Relaxed structures from a DFT study of these cases:
- an O vacancy with added F near the interface of amorphous HfO2 on monolayer MoS2
- an O vacancy near the interface of amorphous HfO2 on monolayer MoS2

They can include metastable forms and reference structures, such as a clean host or a free molecule. Learned potentials proposed many of the starting structures, and made any amorphous part.

A periodic cell (FH8Hf46Mo16O96S32, net moment 1 μB), relaxed in r2SCAN+rVV10:
199
Lattice="12.6898 0 0 0 10.9897 0 0 0 19.6023" pbc="T T T"
S 7.729 1.414 1.513
S 10.938 1.42 1.538
S 9.35 4.14 1.525
S 12.532 4.145 1.538
S 6.144 4.157 1.538
S 1.426 6.899 1.537
S 7.731 6.9 1.51
S 10.938 6.886 1.488
S 3.008 9.668 1.546
S 9.348 9.679 1.504
S 12.544 9.661 1.497
S 1.419 1.414 1.552
S 4.561 1.419 1.559
S 2.991 4.156 1.584
S 4.554 6.923 1.574
S 6.148 9.668 1.556
Mo 10.946 8.73 3.03
Mo 2.987 0.498 3.122
Mo 6.159 0.503 3.104
Mo 9.33 0.505 3.068
Mo 12.514 0.484 3.088
Mo 1.406 3.236 3.129
Mo 4.581 3.243 3.124
Mo 7.748 3.247 3.073
Mo 10.933 3.248 3.099
Mo 2.994 5.991 3.127
Mo 6.163 5.994 3.091
Mo 9.335 5.991 3.051
Mo 12.518 5.987 3.079
Mo 1.417 8.734 3.082
Mo 4.58 8.747 3.12
Mo 7.751 8.737 3.062
S 7.752 1.423 4.641
S 10.902 1.399 4.645
S 9.332 4.175 4.632
S 7.765 6.915 4.623
S 10.909 6.909 4.595
S 9.358 9.628 4.572
S 12.511 9.626 4.612
S 1.378 1.391 4.664
S 4.58 1.41 4.681
S 3.002 4.158 4.694
S 6.185 4.169 4.652
S 12.504 4.176 4.662
S 1.399 6.91 4.66
S 4.596 6.91 4.672
S 2.983 9.646 4.67
S 6.189 9.654 4.662
H 9.083 10.067 6.712
H 11.223 7.442 7.042
H 9.046 3.365 7.107
O 2.451 1.951 7.247
O 11.9 10.642 7.33
O 12.068 2.543 7.377
H 6.27 5.376 7.427
O 12.12 7.515 7.392
O 9.15 10.773 7.365
O 6.707 6.241 7.534
Hf 10.717 1.178 7.599
O 1.574 4.681 7.605
O 3.623 6.572 7.575
O 5.303 3.837 7.767
O 4.302 9.724 7.792
O 8.982 2.805 7.9
O 1.892 9.702 7.971
O 5.135 1.049 8.236
Hf 3.57 4.69 8.239
O 10.986 5 8.222
Hf 3.077 0.423 8.312
Hf 1.037 2.762 8.407
O 7.572 8.952 8.449
Hf 0.088 5.772 8.506
Hf 12.651 9.262 8.466
Hf 3.259 8.148 8.636
Hf 6.553 2.545 8.677
Hf 5.995 10.198 8.764
O 1.306 7.42 9.054
O 7.486 0.692 9.211
Hf 7.174 7.037 9.227
O 1.033 1.045 9.407
O 9.096 6.452 9.371
Hf 9.062 10.064 9.442
O 10.423 0.709 9.489
Hf 9.588 4.443 9.496
O 5.277 8.007 9.549
O 10.692 8.868 9.459
O 2.954 3.179 9.581
O 7.48 4.321 9.55
O 0.543 4.206 9.904
O 3.654 5.548 10.113
O 3.197 0.099 10.289
O 12.124 6.487 10.361
O 0.508 9.599 10.419
O 5.884 2.517 10.534
O 10.977 3.222 10.496
O 5.923 10.413 10.708
O 3.067 8.23 10.773
Hf 10.17 7.348 10.943
O 8.42 8.536 10.865
O 6.515 6.181 11.058
O 8.421 2.613 11.183
Hf 0.882 7.771 11.169
Hf 1.172 0.414 11.323
Hf 10.19 1.603 11.34
Hf 4.622 6.892 11.305
O 8.794 10.936 11.339
Hf 2.873 4.006 11.409
O 10.188 5.339 11.356
Hf 6.948 1.029 11.527
Hf 6.84 4.136 11.556
Hf 12.114 4.649 11.569
Hf 4.14 10.123 11.772
O 1.438 5.501 11.916
O 12.012 1.137 12.115
O 1.818 2.283 12.116
O 4.826 4.298 12.232
O 11.633 8.081 12.152
O 5.266 8.531 12.485
O 2.395 10.348 12.613
O 4.932 0.666 12.752
Hf 8.29 9.312 12.788
F 0.114 10.172 12.878
O 8.197 4.686 13.035
O 9.23 7.403 13.016
O 1.509 7.915 13.031
O 6.786 2.502 13.133
O 3.713 6.548 13.133
O 7.287 10.924 13.339
O 9.844 1.631 13.402
O 12.278 3.666 13.362
O 10.068 9.818 13.467
O 2.72 4.078 13.658
O 12.216 6.184 13.743
Hf 11.361 0.289 14.008
Hf 1.755 6.09 13.987
Hf 1.261 2.657 14.116
Hf 11.049 7.903 14.106
O 5.983 5.943 14.172
Hf 8.528 3.008 14.257
Hf 4.966 7.741 14.342
Hf 4.608 4.456 14.395
Hf 8.009 6.279 14.38
O 7.142 8.313 14.402
Hf 1.533 9.454 14.366
Hf 5.913 0.907 14.483
O 1.569 0.563 14.65
O 3.511 9.111 14.865
O 12.17 9.383 14.957
O 4.695 2.47 15.086
O 9.949 6.171 15.142
Hf 11.543 4.812 15.195
O 12.397 1.856 15.334
O 0.912 4.595 15.357
O 1.416 7.525 15.405
O 10.149 3.296 15.505
O 7.776 4.501 15.502
O 3.439 5.833 15.455
O 7.528 1.787 15.57
O 5.673 10.312 15.674
O 10.353 0.437 15.807
O 9.601 8.731 15.933
O 2.22 2.622 16.099
O 11.898 6.644 16.398
O 5.225 7.793 16.366
O 7.781 6.875 16.47
Hf 7.093 8.874 16.55
O 5.247 4.452 16.577
Hf 1.288 0.763 16.674
O 1.613 9.719 16.678
Hf 3.884 9.531 16.851
Hf 11.169 2.165 17.01
Hf 4.195 2.516 17.074
Hf 10.037 7.121 17.111
O 11.799 4.148 17.196
Hf 0.746 7.79 17.197
O 8.023 10.564 17.196
O 11.959 0.161 17.287
O 3.315 0.565 17.257
Hf 1.185 4.015 17.31
Hf 7.138 5.046 17.308
Hf 3.75 6.04 17.423
Hf 10.102 10.151 17.395
Hf 7.678 1.583 17.546
O 1.548 5.977 17.81
O 3.034 7.94 17.809
O 5.731 1.615 17.925
O 11.416 8.534 17.937
O 0.476 2.192 17.988
O 3.19 4.046 18.044
O 9.705 1.29 18.143
O 5.644 9.402 18.137
O 7.797 3.451 18.185
O 9.103 5.666 18.248
O 8.749 8.471 18.273
O 5.613 6.086 18.495
H 5.862 10.235 18.577
H 9.478 4.886 18.673
H 5.789 6.931 18.929
H 8.553 8.243 19.187

A periodic cell (FH8Hf46Mo16O96S32, net moment 1 μB), relaxed in r2SCAN+rVV10:
199
Lattice="12.6898 0 0 0 10.9897 0 0 0 19.6023" pbc="T T T"
S 1.424 1.455 1.542
S 7.726 1.459 1.498
S 10.943 1.462 1.518
S 6.143 4.201 1.526
S 9.344 4.185 1.505
S 12.537 4.19 1.524
S 1.429 6.944 1.535
S 7.73 6.944 1.494
S 10.94 6.93 1.475
S 3.008 9.707 1.547
S 6.146 9.709 1.548
S 9.348 9.719 1.488
S 12.55 9.701 1.49
S 4.561 1.462 1.551
S 2.993 4.201 1.579
S 4.556 6.963 1.57
Mo 9.327 0.547 3.039
Mo 9.334 6.035 3.031
Mo 7.751 8.78 3.046
Mo 10.947 8.774 3.016
Mo 2.988 0.542 3.118
Mo 6.161 0.546 3.092
Mo 12.518 0.526 3.074
Mo 1.407 3.277 3.119
Mo 4.584 3.286 3.115
Mo 7.748 3.29 3.056
Mo 10.931 3.296 3.074
Mo 2.996 6.034 3.124
Mo 6.165 6.037 3.08
Mo 12.515 6.029 3.067
Mo 1.416 8.774 3.083
Mo 4.581 8.786 3.115
S 9.359 9.677 4.549
S 1.383 1.436 4.648
S 10.895 1.445 4.603
S 7.759 1.464 4.62
S 6.191 4.211 4.639
S 9.334 4.222 4.608
S 12.496 4.216 4.643
S 7.769 6.958 4.608
S 10.905 6.953 4.576
S 6.195 9.697 4.649
S 12.505 9.672 4.605
S 4.585 1.453 4.669
S 3.002 4.197 4.682
S 1.396 6.947 4.652
S 4.602 6.948 4.665
S 2.987 9.688 4.663
H 9.011 9.966 6.755
H 8.796 3.525 7.077
H 11.214 7.396 7.106
O 2.399 1.922 7.19
O 12.04 2.536 7.276
O 12.153 7.442 7.33
O 9.09 10.73 7.332
H 6.293 5.439 7.434
O 11.802 10.666 7.395
Hf 10.594 1.239 7.455
O 6.74 6.3 7.533
O 3.613 6.593 7.543
O 1.551 4.691 7.582
O 5.287 3.865 7.712
O 8.784 2.837 7.762
O 4.291 9.739 7.837
O 1.881 9.703 7.946
O 5.089 1.064 8.225
Hf 3.56 4.705 8.222
Hf 3.063 0.438 8.329
Hf 0.988 2.777 8.343
O 11 4.88 8.402
Hf 12.626 9.235 8.428
O 7.581 8.981 8.533
Hf 6.536 2.571 8.642
Hf 0.08 5.755 8.562
Hf 3.252 8.145 8.646
Hf 5.982 10.213 8.834
O 1.307 7.409 9.059
O 7.404 0.702 9.209
O 10.66 8.679 9.245
O 10.106 1.043 9.291
O 0.96 1.066 9.337
Hf 7.202 7.06 9.26
Hf 9.187 10.091 9.441
O 2.961 3.152 9.512
O 9.072 6.323 9.451
O 7.437 4.332 9.556
O 5.269 7.993 9.569
Hf 9.564 4.29 9.67
O 0.612 4.192 9.928
O 3.648 5.547 10.087
O 3.109 0.124 10.326
O 12.164 6.472 10.419
O 0.509 9.592 10.364
O 5.86 2.552 10.512
O 11.115 3.105 10.666
O 3.053 8.224 10.794
O 8.5 8.532 10.843
O 5.737 10.522 10.759
Hf 10.202 7.305 10.902
F 10.897 10.505 10.887
O 8.514 2.637 11.064
O 6.517 6.209 11.091
Hf 1.107 0.46 11.232
Hf 0.892 7.81 11.183
Hf 4.609 6.87 11.324
O 8.643 10.948 11.308
Hf 10.286 1.436 11.36
Hf 2.851 3.975 11.377
O 10.236 5.288 11.402
Hf 6.964 1.07 11.453
Hf 6.813 4.148 11.547
Hf 12.162 4.616 11.635
Hf 4 10.126 11.847
O 1.48 5.472 11.941
O 1.814 2.276 12.063
O 11.64 8.167 12.118
O 4.813 4.351 12.215
O 12.179 0.927 12.442
O 5.23 8.551 12.47
O 2.07 10.239 12.535
Hf 8.243 9.319 12.743
O 4.569 0.6 12.993
O 8.168 4.679 13.039
O 9.245 7.39 12.991
O 6.777 2.466 13.063
O 1.489 7.879 13.06
O 3.732 6.546 13.196
O 7.105 10.882 13.236
O 9.768 1.642 13.326
O 12.307 3.604 13.4
O 9.945 9.836 13.505
O 2.731 4.014 13.649
O 12.197 6.156 13.705
Hf 1.752 6.053 14.004
Hf 11.031 7.931 14.028
Hf 1.287 2.551 14.116
Hf 11.178 0.345 14.194
O 6.003 5.947 14.207
Hf 8.52 3.01 14.263
Hf 5.026 7.757 14.337
Hf 4.593 4.472 14.408
Hf 8.043 6.284 14.388
O 7.174 8.323 14.406
Hf 1.586 9.434 14.408
Hf 5.86 0.886 14.464
O 12.231 9.559 14.578
O 1.701 0.517 14.705
O 3.549 9.095 14.853
O 4.74 2.512 15.118
O 9.992 6.188 15.14
Hf 11.557 4.778 15.197
O 12.437 1.75 15.392
O 0.921 4.553 15.351
O 1.37 7.512 15.414
O 7.499 1.795 15.533
O 10.174 3.266 15.464
O 7.823 4.526 15.52
O 3.394 5.764 15.504
O 5.684 10.306 15.7
O 10.156 0.551 15.866
O 9.881 8.737 15.908
O 2.247 2.583 16.116
O 5.24 7.792 16.372
O 11.977 6.53 16.467
O 7.835 6.928 16.483
O 5.281 4.488 16.617
Hf 7.086 8.896 16.576
Hf 1.271 0.712 16.741
O 1.631 9.663 16.677
Hf 3.889 9.503 16.862
Hf 11.211 2.086 17.066
Hf 4.216 2.465 17.089
Hf 10.15 7.12 17.106
O 11.816 4.075 17.191
O 8.056 10.533 17.213
O 3.336 0.523 17.321
Hf 1.213 3.976 17.303
Hf 7.182 5.067 17.318
Hf 0.812 7.715 17.267
O 12.056 0.121 17.449
Hf 10.239 10.184 17.393
Hf 7.738 1.565 17.494
Hf 3.793 5.972 17.453
O 3.067 7.901 17.829
O 5.794 1.578 17.917
O 1.618 5.912 17.89
O 0.544 2.209 18.05
O 11.584 8.471 17.958
O 3.241 3.984 18.078
O 9.728 1.288 18.244
O 7.813 3.445 18.168
O 9.166 5.666 18.242
O 5.653 9.412 18.165
O 8.922 8.495 18.279
O 5.663 6.123 18.532
H 5.862 10.29 18.52
H 9.554 4.847 18.573
H 5.816 7.016 18.869
H 8.765 8.239 19.192

A periodic cell (FH8Hf46Mo16O96S32, charge -1), relaxed in r2SCAN+rVV10:
199
Lattice="12.6898 0 0 0 10.9897 0 0 0 19.6023" pbc="T T T"
S 1.377 1.433 1.541
S 4.526 1.44 1.546
S 7.697 1.436 1.512
S 10.9 1.442 1.538
S 6.111 4.177 1.525
S 9.311 4.159 1.518
S 12.49 4.164 1.527
S 1.385 6.923 1.517
S 7.697 6.927 1.497
S 10.897 6.91 1.478
S 2.97 9.691 1.529
S 6.115 9.693 1.547
S 9.307 9.709 1.509
S 12.5 9.686 1.487
S 2.951 4.175 1.566
S 4.52 6.944 1.553
Mo 9.295 6.012 3.04
Mo 10.907 8.752 3.024
Mo 2.95 0.52 3.109
Mo 6.122 0.526 3.097
Mo 9.293 0.53 3.071
Mo 12.477 0.505 3.083
Mo 1.368 3.257 3.115
Mo 4.543 3.266 3.108
Mo 7.711 3.268 3.068
Mo 10.895 3.27 3.094
Mo 2.957 6.013 3.105
Mo 6.126 6.017 3.075
Mo 12.48 6.009 3.064
Mo 1.379 8.756 3.065
Mo 4.543 8.768 3.103
Mo 7.712 8.758 3.058
S 7.711 1.446 4.641
S 10.868 1.423 4.643
S 6.143 4.194 4.639
S 9.294 4.199 4.627
S 1.366 6.931 4.64
S 7.725 6.934 4.614
S 10.869 6.928 4.58
S 9.319 9.649 4.573
S 12.478 9.644 4.601
S 1.342 1.413 4.653
S 4.54 1.434 4.669
S 2.964 4.183 4.676
S 12.469 4.202 4.651
S 4.556 6.93 4.653
S 2.945 9.666 4.653
S 6.146 9.674 4.653
H 9.055 10.093 6.736
H 11.266 7.401 6.995
O 2.438 1.986 7.211
H 9.076 3.412 7.202
O 12.037 2.582 7.334
O 12.195 7.446 7.257
O 11.904 10.659 7.273
H 6.319 5.467 7.415
O 9.141 10.812 7.371
O 6.748 6.33 7.531
Hf 10.722 1.176 7.606
O 1.574 4.726 7.596
O 3.63 6.593 7.58
O 5.29 3.863 7.751
O 4.279 9.772 7.772
O 8.963 2.795 7.945
O 1.872 9.736 7.948
O 5.105 1.083 8.225
Hf 3.058 0.47 8.298
Hf 1.015 2.825 8.347
Hf 3.57 4.716 8.256
O 10.957 4.971 8.344
O 7.541 8.995 8.411
Hf 12.605 9.217 8.382
Hf 0.061 5.782 8.527
Hf 6.556 2.582 8.649
Hf 3.236 8.19 8.6
Hf 5.961 10.216 8.784
O 1.303 7.448 9.03
O 10.607 8.692 9.057
O 7.427 0.692 9.21
O 0.946 1.087 9.299
Hf 7.19 7.087 9.277
Hf 9.089 10.021 9.442
O 10.442 0.677 9.493
O 7.438 4.375 9.54
O 9.076 6.401 9.488
O 5.261 8.047 9.537
O 2.932 3.182 9.568
Hf 9.57 4.402 9.649
O 0.527 4.228 9.898
O 3.658 5.542 10.142
O 3.081 0.161 10.299
O 12.153 6.553 10.356
O 0.374 9.618 10.352
O 5.854 2.566 10.494
O 11.045 3.166 10.637
O 3.038 8.293 10.732
O 5.698 10.53 10.712
O 8.241 8.479 10.769
Hf 10.238 7.436 10.873
O 8.472 2.673 11.055
O 6.449 6.2 11.085
Hf 1.063 0.483 11.184
Hf 0.909 7.847 11.166
F 10.319 9.558 11.228
O 8.627 0.038 11.308
Hf 4.586 6.962 11.281
Hf 10.188 1.543 11.354
Hf 2.891 3.981 11.425
O 10.271 5.381 11.408
Hf 6.887 1.056 11.456
Hf 6.814 4.158 11.54
Hf 12.154 4.664 11.637
Hf 3.973 10.193 11.83
O 1.472 5.47 11.932
O 1.749 2.275 12.08
O 11.991 0.766 12.228
O 11.789 8.03 12.221
O 4.836 4.224 12.269
O 5.157 8.606 12.465
O 2.033 10.263 12.498
Hf 8.319 9.357 12.677
O 4.636 0.685 12.908
O 8.177 4.699 13.017
O 9.293 7.446 12.954
O 1.595 7.878 13.036
O 6.816 2.453 13.068
O 3.777 6.496 13.147
O 7.091 10.841 13.217
O 9.776 1.68 13.344
O 12.296 3.571 13.375
O 2.732 4.027 13.661
O 12.245 6.114 13.749
O 9.928 9.846 13.652
Hf 1.759 6.061 13.996
Hf 1.302 2.58 14.139
Hf 11.059 7.918 14.064
Hf 11.168 0.35 14.171
O 6.024 5.948 14.202
Hf 8.52 3.037 14.274
Hf 5.035 7.752 14.306
O 7.183 8.322 14.349
Hf 4.613 4.477 14.407
Hf 8.061 6.315 14.357
Hf 1.599 9.437 14.387
Hf 5.892 0.898 14.453
O 12.255 9.574 14.57
O 1.712 0.529 14.682
O 3.563 9.107 14.838
O 4.745 2.502 15.11
O 10.003 6.193 15.12
Hf 11.565 4.766 15.212
O 12.446 1.752 15.376
O 0.93 4.528 15.355
O 1.355 7.524 15.393
O 7.509 1.798 15.532
O 10.17 3.267 15.485
O 7.829 4.553 15.5
O 3.41 5.8 15.481
O 5.698 10.323 15.683
O 10.182 0.548 15.864
O 9.892 8.728 15.938
O 2.261 2.578 16.123
O 5.259 7.808 16.333
O 11.981 6.529 16.46
O 7.853 6.944 16.461
Hf 7.102 8.906 16.54
O 5.287 4.492 16.593
Hf 1.281 0.707 16.729
O 1.646 9.664 16.66
Hf 3.909 9.505 16.845
Hf 11.221 2.078 17.068
Hf 4.231 2.46 17.085
Hf 10.162 7.12 17.124
O 11.829 4.072 17.2
O 8.07 10.532 17.199
O 3.349 0.519 17.305
Hf 1.225 3.968 17.312
Hf 7.19 5.083 17.303
Hf 0.824 7.72 17.259
O 12.073 0.116 17.445
Hf 3.8 5.973 17.439
Hf 10.253 10.182 17.397
Hf 7.748 1.563 17.5
O 3.08 7.901 17.8
O 5.804 1.578 17.911
O 1.629 5.914 17.867
O 0.556 2.198 18.04
O 11.611 8.466 17.955
O 7.815 3.452 18.133
O 3.256 3.989 18.062
O 5.678 9.388 18.137
O 9.736 1.29 18.235
O 9.155 5.663 18.23
O 8.954 8.498 18.294
O 5.671 6.131 18.498
H 9.524 4.859 18.612
H 5.892 10.235 18.552
H 5.825 7.003 18.886
H 8.791 8.284 19.217

A periodic cell (FH8Hf46Mo16O96S32, charge -1), relaxed in r2SCAN+rVV10:
199
Lattice="12.6898 0 0 0 10.9897 0 0 0 19.6023" pbc="T T T"
S 7.707 1.336 1.515
S 10.913 1.342 1.54
S 6.118 4.083 1.535
S 9.325 4.068 1.522
S 12.508 4.072 1.54
S 1.4 6.825 1.543
S 7.708 6.829 1.511
S 10.915 6.815 1.495
S 9.321 9.599 1.522
S 12.517 9.584 1.506
S 1.391 1.336 1.554
S 4.535 1.341 1.56
S 2.964 4.079 1.585
S 4.527 6.845 1.577
S 2.981 9.591 1.551
S 6.124 9.587 1.56
Mo 10.922 8.653 3.043
Mo 2.962 0.421 3.126
Mo 6.135 0.426 3.106
Mo 9.304 0.43 3.075
Mo 12.49 0.407 3.094
Mo 1.38 3.159 3.131
Mo 4.556 3.167 3.124
Mo 7.723 3.172 3.071
Mo 10.908 3.175 3.097
Mo 2.968 5.914 3.131
Mo 6.139 5.918 3.091
Mo 9.311 5.917 3.054
Mo 12.493 5.911 3.085
Mo 1.391 8.658 3.09
Mo 4.554 8.669 3.125
Mo 7.723 8.659 3.073
S 10.878 1.331 4.645
S 7.725 1.35 4.643
S 9.307 4.1 4.63
S 7.74 6.835 4.627
S 10.885 6.83 4.604
S 9.331 9.553 4.583
S 12.487 9.553 4.623
S 1.354 1.315 4.671
S 4.555 1.335 4.682
S 2.976 4.08 4.696
S 6.161 4.092 4.651
S 12.479 4.099 4.663
S 1.374 6.833 4.667
S 4.572 6.83 4.675
S 2.959 9.57 4.676
S 6.16 9.579 4.669
H 9.057 10.055 6.704
H 9.011 3.393 7.121
H 11.19 7.456 7.087
O 2.436 1.977 7.252
O 11.903 10.647 7.316
O 9.142 10.766 7.348
O 12.057 2.548 7.374
H 6.258 5.409 7.412
O 12.1 7.528 7.401
O 6.689 6.278 7.509
Hf 10.712 1.172 7.57
O 1.562 4.7 7.615
O 3.607 6.588 7.591
O 5.288 3.851 7.763
O 4.295 9.743 7.787
O 8.941 2.823 7.907
O 1.887 9.728 7.975
O 5.137 1.068 8.226
O 10.973 5.01 8.241
Hf 3.076 0.449 8.316
Hf 3.56 4.702 8.259
Hf 1.02 2.781 8.42
Hf 0.074 5.787 8.527
O 7.564 8.951 8.455
Hf 12.648 9.275 8.479
Hf 3.25 8.172 8.642
Hf 6.555 2.57 8.671
Hf 5.99 10.204 8.768
O 1.291 7.449 9.054
O 7.477 0.699 9.191
Hf 7.167 7.016 9.234
O 1.028 1.064 9.412
O 9.1 6.477 9.382
Hf 9.056 10.067 9.435
O 10.419 0.713 9.453
O 7.438 4.419 9.527
Hf 9.567 4.457 9.522
O 5.275 8.025 9.547
O 10.693 8.885 9.458
O 2.943 3.196 9.593
O 0.539 4.229 9.912
O 3.679 5.553 10.13
O 3.203 0.117 10.283
O 12.124 6.505 10.381
O 0.501 9.623 10.431
O 5.879 2.546 10.518
O 10.99 3.257 10.484
O 5.918 10.441 10.708
O 3.06 8.249 10.771
O 8.424 8.556 10.868
Hf 10.175 7.365 10.965
O 8.425 2.671 11.059
O 6.509 6.22 11.089
Hf 0.874 7.798 11.187
Hf 1.146 0.441 11.34
Hf 10.196 1.631 11.289
Hf 4.615 6.93 11.317
O 8.791 10.964 11.317
Hf 2.893 4.014 11.437
O 10.188 5.355 11.372
Hf 6.961 1.056 11.502
Hf 6.837 4.165 11.552
Hf 12.123 4.666 11.599
Hf 4.134 10.167 11.785
O 1.459 5.513 11.917
O 11.996 1.162 12.06
O 1.846 2.286 12.136
O 11.639 8.126 12.155
O 4.843 4.307 12.255
O 5.263 8.571 12.487
O 2.378 10.365 12.608
O 4.917 0.717 12.745
Hf 8.289 9.33 12.783
F 0.107 10.257 12.944
O 8.185 4.713 13.033
O 9.239 7.421 13.015
O 1.502 7.946 13.039
O 6.828 2.512 13.084
O 3.722 6.577 13.146
O 9.809 1.698 13.316
O 7.272 10.94 13.312
O 12.312 3.65 13.364
O 10.065 9.831 13.441
O 2.742 4.097 13.668
O 12.214 6.182 13.7
Hf 11.262 0.358 14.037
Hf 1.761 6.113 13.991
Hf 11.062 7.931 14.126
Hf 1.313 2.644 14.153
O 5.991 5.978 14.189
Hf 8.539 3.044 14.264
Hf 4.62 4.492 14.423
Hf 8.023 6.312 14.388
Hf 4.982 7.782 14.352
O 7.158 8.345 14.403
Hf 1.53 9.499 14.389
Hf 5.918 0.934 14.469
O 1.686 0.583 14.712
O 3.517 9.129 14.863
O 12.165 9.419 14.998
O 4.715 2.499 15.096
O 9.959 6.168 15.132
Hf 11.556 4.812 15.179
O 12.442 1.823 15.336
O 0.928 4.61 15.343
O 1.425 7.547 15.397
O 7.509 1.834 15.542
O 10.175 3.302 15.467
O 7.789 4.536 15.507
O 3.44 5.853 15.473
O 10.248 0.533 15.729
O 5.673 10.341 15.656
O 9.683 8.716 15.87
O 2.25 2.651 16.123
O 11.921 6.653 16.353
O 5.241 7.828 16.373
O 7.801 6.913 16.476
O 5.267 4.486 16.587
Hf 7.119 8.918 16.556
Hf 1.269 0.764 16.743
O 1.645 9.721 16.683
Hf 3.889 9.558 16.852
Hf 11.217 2.129 17.01
Hf 4.206 2.522 17.089
Hf 10.076 7.145 17.099
O 8.068 10.59 17.135
O 11.809 4.151 17.168
Hf 0.753 7.811 17.196
O 3.325 0.583 17.321
Hf 1.206 4.049 17.305
Hf 7.163 5.073 17.315
Hf 10.25 10.225 17.264
O 12.063 0.188 17.444
Hf 3.773 6.065 17.437
Hf 7.721 1.592 17.507
O 1.565 6.01 17.832
O 3.073 7.964 17.832
O 5.771 1.62 17.913
O 11.489 8.517 17.908
O 0.53 2.28 18.024
O 9.728 1.317 18.138
O 3.222 4.075 18.06
O 5.671 9.473 18.13
O 7.808 3.466 18.177
O 9.136 5.682 18.242
O 8.823 8.528 18.23
O 5.644 6.122 18.507
H 5.869 10.342 18.508
H 9.521 4.882 18.617
H 5.825 6.983 18.907
H 8.663 8.382 19.167
